Relaxed surfaces of CuAu (I41/amd)

Miller indices refer to the conventional cell with roughly a = 3.9 Å, c = 7.9 Å. A slab's termination, or an adsorbate's site, needn't be the most stable one. Unless it was free, the lattice is the bulk crystal's, which may come from another functional.

A (001) slab (4 Au and 4 Cu atoms), relaxed in r2SCAN:
8
Lattice="3.8041 0 0 0 3.8041 0 0 0 20.291" pbc="T T F"
Au 1.902 1.902 7.083
Cu 0 0 7.289
Au 1.902 0 9.14
Cu 0 1.902 9.126
Au 0 0 11.151
Cu 1.902 1.902 11.165
Cu 1.902 0 13.002
Au 0 1.902 13.208

A (001) slab with O added as an adsorbate (8 Au, 8 Cu and 1 O atoms), relaxed in r2SCAN with the first 8 atoms held:
17
Lattice="3.8041 3.8041 0 -3.8041 3.8041 0 0 0 20.291" pbc="T T F"
Au -1.902 1.902 5.833
Au 1.902 1.902 5.833
Cu 0 0 6.039
Cu 0 3.804 6.039
Cu 0 1.902 7.876
Au -1.902 3.804 7.89
Au 1.902 3.804 7.89
Cu 0 5.706 7.876
Cu -1.832 5.706 9.774
Cu 1.785 5.706 9.757
Au -0.002 0.114 9.976
Au -0.002 3.69 9.976
Cu -1.924 3.35 11.869
Cu 1.88 4.258 11.869
Au -0.395 5.706 11.923
Au 0.744 1.902 12.169
O -1.246 1.902 12.84

A (001) slab with O added as an adsorbate (8 Au, 8 Cu and 1 O atoms), relaxed in r2SCAN with the first 8 atoms held:
17
Lattice="3.8041 3.8041 0 -3.8041 3.8041 0 0 0 20.291" pbc="T T F"
Au -1.902 1.902 5.833
Au 1.902 1.902 5.833
Cu 0 0 6.039
Cu 0 3.804 6.039
Cu 0 1.902 7.876
Au -1.902 3.804 7.89
Au 1.902 3.804 7.89
Cu 0 5.706 7.876
Cu -1.902 1.902 9.762
Au 0 0 9.939
Cu 1.902 1.902 9.865
Au 0 3.804 9.939
Cu -1.902 3.584 11.828
Cu 1.902 4.024 11.828
Au 0.446 1.902 12.079
Au -0.446 5.706 12.079
O -1.902 1.902 12.615

A (001) slab (8 Au and 8 Cu atoms), relaxed in r2SCAN with the first 8 atoms held:
16
Lattice="3.8041 3.8041 0 -3.8041 3.8041 0 0 0 20.291" pbc="T T F"
Au -1.902 1.902 5.833
Au 1.902 1.902 5.833
Cu 0 0 6.039
Cu 0 3.804 6.039
Cu 0 1.902 7.876
Au -1.902 3.804 7.89
Au 1.902 3.804 7.89
Cu 0 5.706 7.876
Cu -1.896 5.706 9.794
Cu 1.901 5.706 9.804
Au 0.002 0.003 9.963
Au 0.002 3.801 9.963
Cu -1.896 3.38 11.796
Cu 1.908 4.228 11.796
Au 0.434 1.902 12.006
Au -0.412 5.706 12.003

A (001) slab with OH added as an adsorbate (8 Au, 8 Cu, 1 H and 1 O atoms), relaxed in r2SCAN with the first 8 atoms held:
18
Lattice="3.8041 3.8041 0 -3.8041 3.8041 0 0 0 20.291" pbc="T T F"
Au -1.902 1.902 5.833
Au 1.902 1.902 5.833
Cu 0 0 6.039
Cu 0 3.804 6.039
Cu 0 1.902 7.876
Au -1.902 3.804 7.89
Au 1.902 3.804 7.89
Cu 0 5.706 7.876
Cu -1.818 1.902 9.766
Cu 1.75 1.902 9.803
Au -0.014 3.952 9.989
Au -0.014 7.46 9.989
Au -0.333 1.902 11.887
Cu 1.886 3.353 11.886
Cu -1.918 4.255 11.886
Au 0.775 5.706 12.103
O -1.314 5.706 13.159
H -1.505 5.706 14.102

A (001) slab with OH added as an adsorbate (8 Au, 8 Cu, 1 H and 1 O atoms), relaxed in r2SCAN with the first 8 atoms held:
18
Lattice="3.8041 3.8041 0 -3.8041 3.8041 0 0 0 20.291" pbc="T T F"
Au -1.902 1.902 5.833
Au 1.902 1.902 5.833
Cu 0 0 6.039
Cu 0 3.804 6.039
Cu 0 1.902 7.876
Au -1.902 3.804 7.89
Au 1.902 3.804 7.89
Cu 0 5.706 7.876
Cu 1.844 1.902 9.906
Au -0.046 3.838 9.912
Cu 1.885 5.696 9.938
Au 0.009 7.537 9.907
Cu 1.856 3.786 11.685
Au -0.072 1.883 11.898
Cu -2.018 3.786 11.889
Au -0.011 5.775 12.037
O -1.061 4.414 13.443
H -1.628 4.927 14.031

A (001) slab with OH added as an adsorbate (8 Au, 8 Cu, 1 H and 1 O atoms), relaxed in r2SCAN with the first 8 atoms held:
18
Lattice="3.8041 3.8041 0 -3.8041 3.8041 0 0 0 20.291" pbc="T T F"
Au -1.902 1.902 5.833
Au 1.902 1.902 5.833
Cu 0 0 6.039
Cu 0 3.804 6.039
Cu 0 1.902 7.876
Au -1.902 3.804 7.89
Au 1.902 3.804 7.89
Cu 0 5.706 7.876
Cu 1.876 1.905 9.921
Au -3.801 3.804 9.91
Au -0.03 3.804 9.9
Cu 1.876 5.703 9.921
Cu 1.887 3.804 11.69
Cu -2.068 3.804 11.821
Au -0.039 1.887 11.973
Au -0.039 5.721 11.973
O -0.817 3.804 13.297
H -1.241 3.804 14.164
